Relaxed structures from a DFT study of the etch step (*N)SiF3 + H2O(g) → *NH + SiF3(OH)(g) (H2O breaking the last Si-N back bond; once the site has reacted with 2 HF) on β-Si3N4(0001) with 6.0 OH and 6.0 NH per nm²

They can include metastable forms, forms that only their symmetry keeps from distorting, and reference structures, such as a clean host or a free molecule. Many lattices were held, and may come from another functional. Learned potentials proposed many of the starting structures, and made any amorphous part.

A slab (1 F, 35 H, 60 N, 8 O and 45 Si atoms), relaxed in r2SCAN+rVV10 with the first 60 atoms held:
149
Lattice="13.1581 0 0 -6.5791 11.3953 0 0 0 22.5" pbc="T T F"
H 10.907 0.976 6
H 6.859 1.361 6
H 1.971 1.461 6
H 4.328 4.775 6
H 0.28 5.159 6
H 8.55 5.26 6
H -2.251 8.573 6
H 6.859 8.958 6
H 1.971 9.058 6
H 4.546 1.866 6.36
H -0.657 2.727 6.36
H 9.269 3.005 6.359
H -2.033 5.664 6.36
H 5.922 6.525 6.36
H 2.689 6.803 6.359
H 4.546 9.463 6.36
H -0.657 10.323 6.36
H -3.89 10.602 6.359
N 8.772 0 7.197
Si 10.487 0.212 7.197
Si 7.731 1.379 7.197
Si 1.52 2.207 7.197
N -0.203 2.392 7.197
N 4.609 2.426 7.197
N 8.752 2.779 7.197
N 2.193 3.798 7.197
Si 3.908 4.011 7.197
Si 1.152 5.177 7.197
Si 8.099 6.006 7.197
N -1.97 6.225 7.197
N 6.376 6.191 7.197
N 2.173 6.577 7.197
N -4.386 7.597 7.197
Si -2.672 7.809 7.197
Si 7.731 8.975 7.197
Si 1.52 9.804 7.197
N -0.203 9.989 7.197
N 4.609 10.023 7.197
N -4.406 10.375 7.197
N 4.386 0 8.649
N 10.985 1.02 8.649
N 1.97 1.372 8.649
N 6.783 1.406 8.649
Si 5.059 1.591 8.649
Si -1.152 2.42 8.649
Si 9.251 3.586 8.649
N -2.193 3.799 8.649
N 4.406 4.818 8.649
N 0.203 5.205 8.649
N 8.549 5.171 8.649
Si -1.52 5.389 8.649
Si 5.427 6.218 8.649
Si 2.672 7.384 8.649
N 4.386 7.597 8.649
N -2.173 8.617 8.649
N 1.97 8.969 8.649
N 6.782 9.003 8.649
Si 5.059 9.188 8.649
Si -1.152 10.017 8.649
Si -3.908 11.183 8.649
N 8.772 0 10.118
Si 10.492 0.197 10.097
Si 7.741 1.39 10.097
Si 1.508 2.215 10.09
N -0.219 2.395 10.102
N 4.614 2.411 10.098
N 8.768 2.79 10.099
N 2.193 3.804 10.116
Si 3.914 3.999 10.096
Si 1.16 5.194 10.097
Si 8.085 6.007 10.098
N -1.966 6.206 10.099
N 6.358 6.192 10.099
N 2.185 6.592 10.1
N -4.384 7.595 10.114
Si -2.665 7.796 10.1
Si 7.739 8.983 10.097
Si 1.502 9.806 10.098
N -0.223 9.997 10.101
N 4.614 10.005 10.099
N -4.399 10.39 10.1
N 10.996 0.993 11.549
N 1.964 1.391 11.541
N 6.799 1.429 11.548
N 4.414 4.795 11.547
N 0.218 5.227 11.548
N 8.522 5.172 11.547
N -2.165 8.593 11.549
N 1.941 8.974 11.549
N 6.795 8.998 11.541
Si 5.078 1.586 11.559
Si -1.164 2.401 11.565
Si 9.246 3.604 11.563
Si -1.505 5.389 11.565
Si 5.416 6.206 11.563
Si 2.664 7.407 11.564
Si 5.081 9.182 11.562
Si -1.171 10.004 11.567
Si -3.921 11.196 11.567
N 4.382 0.004 11.663
N -2.189 3.796 11.667
N 4.384 7.596 11.662
N -4.45 10.339 12.939
Si 10.469 0.218 13.014
Si 7.732 1.358 13.013
Si 1.537 2.237 12.974
N -0.16 2.408 12.977
N 4.565 2.452 12.962
N 8.758 2.732 12.968
Si 3.891 4.028 13.012
Si 1.146 5.169 13.015
Si 8.116 6.015 13.015
N -2.018 6.249 12.965
N 6.409 6.209 12.972
N 2.176 6.537 12.97
Si -2.696 7.832 13.023
Si 7.726 8.956 13.013
Si 1.534 9.815 13.016
N -0.168 10.018 12.968
N 4.57 10.042 12.964
N 8.772 0 13.139
N 2.191 3.808 13.14
N 8.766 7.595 13.137
H 9.529 2.638 13.632
H -0.464 3.128 13.635
H -2.484 5.629 13.631
H 2.945 6.446 13.636
H 6.113 6.936 13.627
H 4.124 9.42 13.639
H -0.484 10.714 13.644
H 4.17 1.823 13.658
H -3.908 10.521 13.778
F 2.051 1.401 14.237
H 8.452 4.232 14.243
H 5.261 5.214 14.235
H -0.567 5.753 14.246
O 10.919 1.089 14.32
O 6.758 1.322 14.323
H 11.847 1.371 14.27
H 6.065 1.999 14.283
O 4.346 4.89 14.32
O 0.165 5.116 14.317
O 8.643 5.183 14.317
H 1.862 8.041 14.259
O -2.228 8.667 14.338
O 6.751 8.891 14.322
H -1.308 8.971 14.274
O 2.06 8.99 14.322
H 6.059 9.569 14.297

A slab (2 F, 36 H, 60 N, 8 O and 45 Si atoms), relaxed in r2SCAN+rVV10 with the first 60 atoms held:
151
Lattice="13.1581 0 0 -6.5791 11.3953 0 0 0 22.5" pbc="T T F"
H 10.907 0.976 6
H 6.859 1.361 6
H 1.971 1.461 6
H 4.328 4.775 6
H 0.28 5.159 6
H 8.55 5.26 6
H -2.251 8.573 6
H 6.859 8.958 6
H 1.971 9.058 6
H 4.546 1.866 6.36
H -0.657 2.727 6.36
H 9.269 3.005 6.359
H -2.033 5.664 6.36
H 5.922 6.525 6.36
H 2.689 6.803 6.359
H 4.546 9.463 6.36
H -0.657 10.323 6.36
H -3.89 10.602 6.359
N 8.772 0 7.197
Si 10.487 0.212 7.197
Si 7.731 1.379 7.197
Si 1.52 2.207 7.197
N -0.203 2.392 7.197
N 4.609 2.426 7.197
N 8.752 2.779 7.197
N 2.193 3.798 7.197
Si 3.908 4.011 7.197
Si 1.152 5.177 7.197
Si 8.099 6.006 7.197
N -1.97 6.225 7.197
N 6.376 6.191 7.197
N 2.173 6.577 7.197
N -4.386 7.597 7.197
Si -2.672 7.809 7.197
Si 7.731 8.975 7.197
Si 1.52 9.804 7.197
N -0.203 9.989 7.197
N 4.609 10.023 7.197
N -4.406 10.375 7.197
N 4.386 0 8.649
N 10.985 1.02 8.649
N 1.97 1.372 8.649
N 6.783 1.406 8.649
Si 5.059 1.591 8.649
Si -1.152 2.42 8.649
Si 9.251 3.586 8.649
N -2.193 3.799 8.649
N 4.406 4.818 8.649
N 0.203 5.205 8.649
N 8.549 5.171 8.649
Si -1.52 5.389 8.649
Si 5.427 6.218 8.649
Si 2.672 7.384 8.649
N 4.386 7.597 8.649
N -2.173 8.617 8.649
N 1.97 8.969 8.649
N 6.782 9.003 8.649
Si 5.059 9.188 8.649
Si -1.152 10.017 8.649
Si -3.908 11.183 8.649
Si 10.503 0.192 10.099
Si 7.748 1.377 10.088
Si 1.514 2.19 10.139
N -0.219 2.408 10.097
N 4.622 2.419 10.091
N 8.764 2.784 10.092
N 2.189 3.785 10.123
Si 3.906 3.999 10.096
Si 1.16 5.176 10.095
Si 8.073 6.011 10.097
N -1.963 6.22 10.088
N 6.347 6.187 10.105
N 2.18 6.582 10.095
N 8.771 7.594 10.116
Si -2.668 7.805 10.099
Si 7.743 8.987 10.098
Si 1.503 9.798 10.099
N -0.219 9.996 10.1
N 4.626 10.006 10.107
N -4.384 10.382 10.097
N 2.208 11.386 10.12
N 6.822 1.404 11.535
Si 5.105 1.604 11.548
Si -1.216 2.456 11.493
Si 9.213 3.613 11.549
N 4.361 4.807 11.548
N 0.211 5.195 11.544
N 8.491 5.171 11.548
Si -1.509 5.41 11.547
N -2.156 8.593 11.549
N 1.939 8.956 11.548
N 6.806 9 11.548
N 4.397 0.023 11.645
N 11.014 1.003 11.565
N 1.899 1.342 11.605
N 10.927 3.831 11.61
Si 5.397 6.188 11.571
Si 2.664 7.384 11.561
Si 5.095 9.17 11.566
Si -1.171 10.013 11.565
Si -3.905 11.188 11.571
N 4.382 7.594 11.666
N 4.689 2.508 12.938
N 8.77 2.713 12.949
N -4.346 10.262 12.919
Si 10.472 0.195 13.005
Si 7.741 1.342 13.003
N -0.272 2.607 12.987
Si 3.838 3.987 13.008
Si 1.17 5.107 13.005
Si 8.094 6.005 13.021
N -2.02 6.247 12.956
N 6.39 6.195 12.981
N 2.185 6.487 12.957
Si -2.7 7.835 13.024
Si 7.752 8.949 13.016
Si 1.529 9.797 13.01
N -0.168 10.015 12.969
N 4.579 10.027 12.978
N 8.766 7.57 13.145
N 2.201 11.375 13.129
Si 1.518 1.991 13.205
N 2.131 3.691 13.172
H -0.416 3.538 13.396
H 4.262 1.873 13.613
H -0.808 2.012 13.637
H -2.495 5.626 13.613
H 2.956 6.4 13.623
H 6.086 6.912 13.642
H 4.09 9.396 13.616
H -0.483 10.708 13.648
H 9.5 2.71 13.658
H -3.908 10.548 13.789
F 0.65 0.782 14.016
F 2.74 1.483 14.216
H -0.572 5.777 14.159
H 6.071 9.589 14.238
O 10.975 1.079 14.309
O 6.787 1.315 14.325
H 6.083 1.983 14.266
H 8.367 4.234 14.294
O 4.265 4.882 14.314
O 0.138 5.117 14.28
H 5.191 5.172 14.258
O 8.625 5.168 14.322
H 1.87 8.017 14.252
H -1.297 8.948 14.28
O 6.768 8.919 14.319
O 2.067 8.967 14.311
O -2.21 8.632 14.354
H 11.592 0.641 14.906

A slab (2 F, 36 H, 60 N, 8 O and 45 Si atoms), relaxed in r2SCAN+rVV10 with the first 60 atoms held:
151
Lattice="13.1581 0 0 -6.5791 11.3953 0 0 0 22.5" pbc="T T F"
H 10.907 0.976 6
H 6.859 1.361 6
H 1.971 1.461 6
H 4.328 4.775 6
H 0.28 5.159 6
H 8.55 5.26 6
H -2.251 8.573 6
H 6.859 8.958 6
H 1.971 9.058 6
H 4.546 1.866 6.36
H -0.657 2.727 6.36
H 9.269 3.005 6.359
H -2.033 5.664 6.36
H 5.922 6.525 6.36
H 2.689 6.803 6.359
H 4.546 9.463 6.36
H -0.657 10.323 6.36
H -3.89 10.602 6.359
N 8.772 0 7.197
Si 10.487 0.212 7.197
Si 7.731 1.379 7.197
Si 1.52 2.207 7.197
N -0.203 2.392 7.197
N 4.609 2.426 7.197
N 8.752 2.779 7.197
N 2.193 3.798 7.197
Si 3.908 4.011 7.197
Si 1.152 5.177 7.197
Si 8.099 6.006 7.197
N -1.97 6.225 7.197
N 6.376 6.191 7.197
N 2.173 6.577 7.197
N -4.386 7.597 7.197
Si -2.672 7.809 7.197
Si 7.731 8.975 7.197
Si 1.52 9.804 7.197
N -0.203 9.989 7.197
N 4.609 10.023 7.197
N -4.406 10.375 7.197
N 4.386 0 8.649
N 10.985 1.02 8.649
N 1.97 1.372 8.649
N 6.783 1.406 8.649
Si 5.059 1.591 8.649
Si -1.152 2.42 8.649
Si 9.251 3.586 8.649
N -2.193 3.799 8.649
N 4.406 4.818 8.649
N 0.203 5.205 8.649
N 8.549 5.171 8.649
Si -1.52 5.389 8.649
Si 5.427 6.218 8.649
Si 2.672 7.384 8.649
N 4.386 7.597 8.649
N -2.173 8.617 8.649
N 1.97 8.969 8.649
N 6.782 9.003 8.649
Si 5.059 9.188 8.649
Si -1.152 10.017 8.649
Si -3.908 11.183 8.649
Si 10.504 0.192 10.098
Si 7.748 1.376 10.087
Si 1.516 2.191 10.138
N -0.22 2.405 10.102
N 4.622 2.42 10.09
N 8.763 2.783 10.09
N 2.189 3.786 10.121
Si 3.906 4 10.095
Si 1.159 5.176 10.095
Si 8.072 6.011 10.096
N -1.964 6.217 10.089
N 6.347 6.189 10.105
N 2.178 6.583 10.095
N 8.771 7.594 10.116
Si -2.668 7.803 10.099
Si 7.742 8.986 10.098
Si 1.503 9.797 10.1
N -0.219 9.995 10.099
N 4.628 10.007 10.107
N -4.384 10.38 10.094
N 2.209 11.385 10.125
N 6.818 1.4 11.532
Si 5.102 1.603 11.544
Si -1.213 2.454 11.504
Si 9.21 3.613 11.547
N 4.362 4.809 11.547
N 0.209 5.191 11.544
N 8.489 5.171 11.547
Si -1.512 5.408 11.549
N -2.156 8.589 11.549
N 6.806 9.001 11.549
N 4.399 0.022 11.64
N 11.011 1.005 11.567
N 1.914 1.345 11.599
N 10.926 3.827 11.616
Si 5.395 6.192 11.569
Si 2.663 7.384 11.562
N 1.934 8.954 11.55
Si 5.095 9.174 11.569
Si -1.173 10.01 11.563
Si -3.901 11.187 11.565
N 4.38 7.597 11.666
N 4.69 2.508 12.934
N 8.755 2.718 12.945
N -4.328 10.254 12.911
Si 10.454 0.198 12.994
Si 7.73 1.343 13
N -0.269 2.591 13.004
Si 3.839 3.988 13.007
Si 1.169 5.103 13.004
Si 8.092 6.004 13.021
N -2.025 6.246 12.955
N 6.387 6.2 12.981
N 2.183 6.486 12.957
Si -2.704 7.834 13.024
Si 7.754 8.955 13.016
Si 1.52 9.79 13.012
N -0.176 10.01 12.971
N 4.568 10.038 12.969
N 8.761 7.569 13.148
N 2.186 11.372 13.141
Si 1.528 1.985 13.2
N 2.134 3.691 13.169
H -0.421 3.518 13.421
H 4.266 1.875 13.612
H 9.513 2.674 13.624
H -2.499 5.624 13.612
H 2.955 6.397 13.623
H 6.082 6.918 13.64
H 4.124 9.402 13.632
H -0.489 10.709 13.646
H -0.765 1.973 13.666
H -3.907 10.553 13.784
F 0.68 0.747 13.964
F 2.745 1.502 14.233
H 8.389 4.214 14.246
H 5.194 5.178 14.245
H -0.57 5.776 14.164
O 10.944 1.141 14.264
O 6.779 1.317 14.327
H 6.078 1.988 14.268
O 4.27 4.882 14.312
O 0.138 5.114 14.282
O 8.619 5.155 14.316
H 1.867 8.014 14.255
O 6.781 8.943 14.327
H -1.299 8.952 14.269
O 2.056 8.965 14.318
H 6.156 9.683 14.307
O -2.208 8.627 14.355
H 10.809 0.789 15.149

A slab (2 F, 36 H, 60 N, 8 O and 45 Si atoms), relaxed in r2SCAN+rVV10 with the first 60 atoms held:
151
Lattice="13.1581 0 0 -6.5791 11.3953 0 0 0 22.5" pbc="T T F"
H 10.907 0.976 6
H 6.859 1.361 6
H 1.971 1.461 6
H 4.328 4.775 6
H 0.28 5.159 6
H 8.55 5.26 6
H -2.251 8.573 6
H 6.859 8.958 6
H 1.971 9.058 6
H 4.546 1.866 6.36
H -0.657 2.727 6.36
H 9.269 3.005 6.359
H -2.033 5.664 6.36
H 5.922 6.525 6.36
H 2.689 6.803 6.359
H 4.546 9.463 6.36
H -0.657 10.323 6.36
H -3.89 10.602 6.359
N 8.772 0 7.197
Si 10.487 0.212 7.197
Si 7.731 1.379 7.197
Si 1.52 2.207 7.197
N -0.203 2.392 7.197
N 4.609 2.426 7.197
N 8.752 2.779 7.197
N 2.193 3.798 7.197
Si 3.908 4.011 7.197
Si 1.152 5.177 7.197
Si 8.099 6.006 7.197
N -1.97 6.225 7.197
N 6.376 6.191 7.197
N 2.173 6.577 7.197
N -4.386 7.597 7.197
Si -2.672 7.809 7.197
Si 7.731 8.975 7.197
Si 1.52 9.804 7.197
N -0.203 9.989 7.197
N 4.609 10.023 7.197
N -4.406 10.375 7.197
N 4.386 0 8.649
N 10.985 1.02 8.649
N 1.97 1.372 8.649
N 6.783 1.406 8.649
Si 5.059 1.591 8.649
Si -1.152 2.42 8.649
Si 9.251 3.586 8.649
N -2.193 3.799 8.649
N 4.406 4.818 8.649
N 0.203 5.205 8.649
N 8.549 5.171 8.649
Si -1.52 5.389 8.649
Si 5.427 6.218 8.649
Si 2.672 7.384 8.649
N 4.386 7.597 8.649
N -2.173 8.617 8.649
N 1.97 8.969 8.649
N 6.782 9.003 8.649
Si 5.059 9.188 8.649
Si -1.152 10.017 8.649
Si -3.908 11.183 8.649
Si 10.495 0.187 10.089
Si 7.749 1.374 10.086
Si 1.512 2.188 10.148
N -0.22 2.403 10.087
N 4.627 2.421 10.094
N 8.767 2.78 10.091
N 2.193 3.784 10.122
Si 3.908 4 10.094
Si 1.163 5.17 10.095
Si 8.081 6.015 10.093
N -1.952 6.216 10.099
N 6.357 6.197 10.096
N 2.174 6.584 10.096
N -4.382 7.598 10.115
Si -2.663 7.803 10.102
Si 7.746 8.994 10.097
Si 1.496 9.795 10.099
N -0.225 9.995 10.103
N 4.622 10.005 10.102
N -4.393 10.398 10.11
N 2.203 11.381 10.116
N 6.822 1.387 11.533
Si -1.205 2.43 11.487
Si 9.225 3.609 11.547
N 4.378 4.831 11.527
N 8.507 5.17 11.54
N 6.795 8.986 11.539
N 11 0.994 11.554
N 1.895 1.373 11.627
Si 5.107 1.61 11.554
N 10.944 3.813 11.632
N 0.225 5.168 11.554
Si -1.495 5.395 11.559
Si 5.409 6.208 11.555
Si 2.658 7.384 11.563
N -2.166 8.6 11.553
N 1.93 8.955 11.55
Si 5.087 9.17 11.557
Si -1.183 10.022 11.567
Si -3.927 11.217 11.596
N 4.386 0.03 11.659
N 4.376 7.597 11.663
N -0.216 2.447 12.939
N 4.771 2.566 12.937
N 8.763 2.715 12.946
N -4.446 10.302 12.943
Si 10.451 0.188 12.983
Si 7.737 1.341 12.999
Si 3.914 4.037 13.002
Si 1.184 5.1 13.016
Si 8.106 6.004 13.012
N -2.009 6.245 12.962
N 6.404 6.208 12.962
N 2.175 6.499 12.967
Si -2.694 7.829 13.023
Si 7.73 8.932 13.011
Si 1.514 9.79 13.012
N -0.18 10.014 12.973
N 4.569 10.027 12.967
N 8.77 7.572 13.14
N 2.189 11.367 13.138
N 2.222 3.738 13.186
Si 1.645 2.096 13.281
H -0.407 3.298 13.488
H -0.642 1.754 13.571
H 4.379 1.935 13.635
H 9.521 2.672 13.624
H -2.478 5.625 13.624
H 2.952 6.414 13.627
H 6.105 6.928 13.624
H 4.088 9.392 13.606
H -0.492 10.712 13.65
H -3.928 10.513 13.789
F 2.911 1.202 13.908
O 10.99 1.108 14.248
H 8.403 4.217 14.241
H 5.25 5.232 14.25
H -0.56 5.704 14.195
O 6.809 1.306 14.343
H 6.146 2.013 14.334
O 4.327 4.935 14.309
O 0.154 5.047 14.286
O 8.626 5.159 14.311
H 1.866 8.017 14.257
O -2.226 8.646 14.349
O 6.741 8.864 14.313
H -1.314 8.969 14.278
O 2.056 8.969 14.317
H 6.047 9.539 14.263
F 0.979 1.818 14.776
H 10.857 0.771 15.14

A slab (3 F, 37 H, 60 N, 8 O and 45 Si atoms), relaxed in r2SCAN+rVV10 with the first 60 atoms held:
153
Lattice="13.1581 0 0 -6.5791 11.3953 0 0 0 22.5" pbc="T T F"
H 10.907 0.976 6
H 6.859 1.361 6
H 1.971 1.461 6
H 4.328 4.775 6
H 0.28 5.159 6
H 8.55 5.26 6
H -2.251 8.573 6
H 6.859 8.958 6
H 1.971 9.058 6
H 4.546 1.866 6.36
H -0.657 2.727 6.36
H 9.269 3.005 6.359
H -2.033 5.664 6.36
H 5.922 6.525 6.36
H 2.689 6.803 6.359
H 4.546 9.463 6.36
H -0.657 10.323 6.36
H -3.89 10.602 6.359
N 8.772 0 7.197
Si 10.487 0.212 7.197
Si 7.731 1.379 7.197
Si 1.52 2.207 7.197
N -0.203 2.392 7.197
N 4.609 2.426 7.197
N 8.752 2.779 7.197
N 2.193 3.798 7.197
Si 3.908 4.011 7.197
Si 1.152 5.177 7.197
Si 8.099 6.006 7.197
N -1.97 6.225 7.197
N 6.376 6.191 7.197
N 2.173 6.577 7.197
N -4.386 7.597 7.197
Si -2.672 7.809 7.197
Si 7.731 8.975 7.197
Si 1.52 9.804 7.197
N -0.203 9.989 7.197
N 4.609 10.023 7.197
N -4.406 10.375 7.197
N 4.386 0 8.649
N 10.985 1.02 8.649
N 1.97 1.372 8.649
N 6.783 1.406 8.649
Si 5.059 1.591 8.649
Si -1.152 2.42 8.649
Si 9.251 3.586 8.649
N -2.193 3.799 8.649
N 4.406 4.818 8.649
N 0.203 5.205 8.649
N 8.549 5.171 8.649
Si -1.52 5.389 8.649
Si 5.427 6.218 8.649
Si 2.672 7.384 8.649
N 4.386 7.597 8.649
N -2.173 8.617 8.649
N 1.97 8.969 8.649
N 6.782 9.003 8.649
Si 5.059 9.188 8.649
Si -1.152 10.017 8.649
Si -3.908 11.183 8.649
N 8.769 0.003 10.114
Si 10.488 0.2 10.095
Si 7.739 1.394 10.095
Si 1.5 2.211 10.097
N -0.224 2.401 10.093
N 4.63 2.419 10.092
N 8.764 2.794 10.099
Si 3.915 3.997 10.109
Si 1.161 5.19 10.11
Si 8.083 6.005 10.096
N -1.946 6.207 10.107
N 6.355 6.187 10.1
N 2.184 6.593 10.097
N -4.383 7.589 10.117
Si -2.661 7.791 10.1
Si 7.745 8.982 10.096
Si 1.504 9.811 10.092
N -0.219 9.989 10.098
N 4.617 10.01 10.098
N -4.378 10.369 10.094
N 2.195 3.802 10.17
N 10.978 1.001 11.548
N 2.007 1.335 11.455
N 6.795 1.43 11.544
Si 5.069 1.573 11.544
N 8.526 5.177 11.547
Si 2.669 7.417 11.549
N 1.949 8.984 11.541
N 6.808 9.025 11.548
Si -1.16 2.406 11.562
Si 9.25 3.609 11.557
N 4.397 4.804 11.575
N 0.241 5.21 11.579
Si -1.489 5.38 11.574
Si 5.413 6.217 11.562
N -2.157 8.585 11.552
Si 5.091 9.194 11.561
Si -1.155 9.988 11.566
Si -3.896 11.176 11.56
N -2.19 3.801 11.658
N 4.39 7.61 11.655
N -2.174 11.376 11.665
H 2.064 1.934 12.274
N -0.175 2.432 12.939
N 4.52 2.43 12.925
N 2.185 6.551 12.945
Si 10.462 0.224 13
Si 7.722 1.363 13.005
N 8.755 2.736 12.963
Si 8.128 6.035 13.006
N -2.018 6.241 12.972
N 6.428 6.249 12.952
Si -2.683 7.828 13.025
Si 7.74 8.98 13.023
Si 1.538 9.81 13.01
N -0.161 9.996 12.974
N 4.569 10.05 12.966
N -4.428 10.369 12.973
N 8.761 0 13.139
Si 3.962 4.04 13.072
Si 1.151 5.181 13.063
N -4.38 7.613 13.144
H 0.291 1.566 13.182
H 4.106 1.808 13.612
H 9.536 2.645 13.614
N 2.282 3.95 13.573
H -2.492 5.619 13.629
H 2.952 6.485 13.613
H 6.121 6.961 13.617
H 4.112 9.418 13.625
H -0.476 10.704 13.638
H -0.643 2.768 13.771
H -3.775 10.428 13.751
H 8.449 4.236 14.206
H 5.513 5.155 14.172
H -0.614 5.813 14.22
O 10.939 1.11 14.306
O 6.753 1.322 14.32
H 6.035 1.974 14.292
O 4.611 4.825 14.346
O 8.631 5.187 14.309
H 1.869 8.056 14.291
O -2.213 8.671 14.337
O 6.752 8.91 14.322
H -1.293 8.972 14.267
O 2.083 9.002 14.323
H 6.056 9.584 14.277
O 0.162 5.24 14.355
H 10.518 0.845 15.131
Si 2.087 3.429 15.186
F 3.202 2.326 15.461
F 0.74 2.69 15.53
F 2.284 4.545 16.272

A slab (3 F, 37 H, 60 N, 8 O and 45 Si atoms), relaxed in r2SCAN+rVV10 with the first 60 atoms held:
153
Lattice="13.1581 0 0 -6.5791 11.3953 0 0 0 22.5" pbc="T T F"
H 10.907 0.976 6
H 6.859 1.361 6
H 1.971 1.461 6
H 4.328 4.775 6
H 0.28 5.159 6
H 8.55 5.26 6
H -2.251 8.573 6
H 6.859 8.958 6
H 1.971 9.058 6
H 4.546 1.866 6.36
H -0.657 2.727 6.36
H 9.269 3.005 6.359
H -2.033 5.664 6.36
H 5.922 6.525 6.36
H 2.689 6.803 6.359
H 4.546 9.463 6.36
H -0.657 10.323 6.36
H -3.89 10.602 6.359
N 8.772 0 7.197
Si 10.487 0.212 7.197
Si 7.731 1.379 7.197
Si 1.52 2.207 7.197
N -0.203 2.392 7.197
N 4.609 2.426 7.197
N 8.752 2.779 7.197
N 2.193 3.798 7.197
Si 3.908 4.011 7.197
Si 1.152 5.177 7.197
Si 8.099 6.006 7.197
N -1.97 6.225 7.197
N 6.376 6.191 7.197
N 2.173 6.577 7.197
N -4.386 7.597 7.197
Si -2.672 7.809 7.197
Si 7.731 8.975 7.197
Si 1.52 9.804 7.197
N -0.203 9.989 7.197
N 4.609 10.023 7.197
N -4.406 10.375 7.197
N 4.386 0 8.649
N 10.985 1.02 8.649
N 1.97 1.372 8.649
N 6.783 1.406 8.649
Si 5.059 1.591 8.649
Si -1.152 2.42 8.649
Si 9.251 3.586 8.649
N -2.193 3.799 8.649
N 4.406 4.818 8.649
N 0.203 5.205 8.649
N 8.549 5.171 8.649
Si -1.52 5.389 8.649
Si 5.427 6.218 8.649
Si 2.672 7.384 8.649
N 4.386 7.597 8.649
N -2.173 8.617 8.649
N 1.97 8.969 8.649
N 6.782 9.003 8.649
Si 5.059 9.188 8.649
Si -1.152 10.017 8.649
Si -3.908 11.183 8.649
N 8.766 0.003 10.116
Si 10.485 0.2 10.094
Si 7.737 1.395 10.096
Si 1.503 2.214 10.093
N -0.223 2.402 10.096
N 4.629 2.421 10.093
N 8.767 2.792 10.099
Si 3.914 3.998 10.108
Si 1.159 5.191 10.114
Si 8.085 6.004 10.097
N -1.945 6.205 10.107
N 6.356 6.183 10.098
N 2.184 6.593 10.096
N -4.382 7.587 10.117
Si -2.66 7.791 10.101
Si 7.747 8.98 10.094
Si 1.501 9.81 10.093
N -0.221 9.991 10.1
N 4.616 10.012 10.097
N -4.377 10.366 10.092
N 2.194 3.803 10.165
N 2.009 1.335 11.447
N 10.973 1 11.548
N 6.792 1.436 11.546
N 8.529 5.173 11.546
Si 2.677 7.417 11.545
N 1.948 8.98 11.541
N 6.807 9.017 11.543
Si 5.066 1.583 11.55
Si -1.158 2.401 11.562
Si 9.253 3.606 11.559
N 4.396 4.804 11.572
N 0.243 5.213 11.589
Si -1.488 5.38 11.576
Si 5.415 6.216 11.559
N 4.395 7.611 11.646
N -2.159 8.588 11.551
Si 5.094 9.194 11.556
Si -1.159 9.994 11.567
Si -3.898 11.175 11.557
N -2.184 3.797 11.665
N -2.176 11.384 11.669
H 2.048 1.921 12.274
N 4.52 2.442 12.944
N 6.431 6.249 12.947
N 2.218 6.544 12.94
Si 10.455 0.219 12.998
Si 7.72 1.362 13.006
N -0.18 2.371 12.96
N 8.755 2.733 12.963
Si 8.131 6.03 13.005
N -2.026 6.244 12.966
Si -2.688 7.834 13.026
Si 7.738 8.974 13.018
Si 1.534 9.806 13.01
N -0.164 9.996 12.973
N 4.569 10.049 12.962
N -4.439 10.359 12.956
H 0.235 1.462 13.14
Si 3.946 4.057 13.076
Si 1.15 5.209 13.083
N -4.382 7.609 13.143
N 2.178 11.392 13.141
N 2.254 3.938 13.548
H 4.062 1.788 13.573
H 9.531 2.65 13.62
H -2.488 5.623 13.633
H 2.988 6.478 13.605
H 6.13 6.97 13.607
H 4.115 9.415 13.621
H -0.479 10.701 13.642
H -0.718 2.619 13.784
H -3.861 10.509 13.777
H 5.484 5.207 14.128
H 8.437 4.236 14.218
H -0.621 5.905 14.16
O 10.929 1.097 14.313
O 6.747 1.329 14.318
H 6.021 1.971 14.261
O 4.587 4.876 14.326
O 8.63 5.185 14.31
H 1.877 8.045 14.277
O -2.213 8.663 14.343
O 6.75 8.908 14.319
H -1.292 8.963 14.275
O 2.078 8.994 14.321
H 6.055 9.584 14.272
O 0.162 5.357 14.36
F 2.259 1.457 14.58
Si 1.949 2.988 14.922
H 10.485 0.841 15.129
F 0.526 2.983 15.581
F 2.958 3.31 16.086
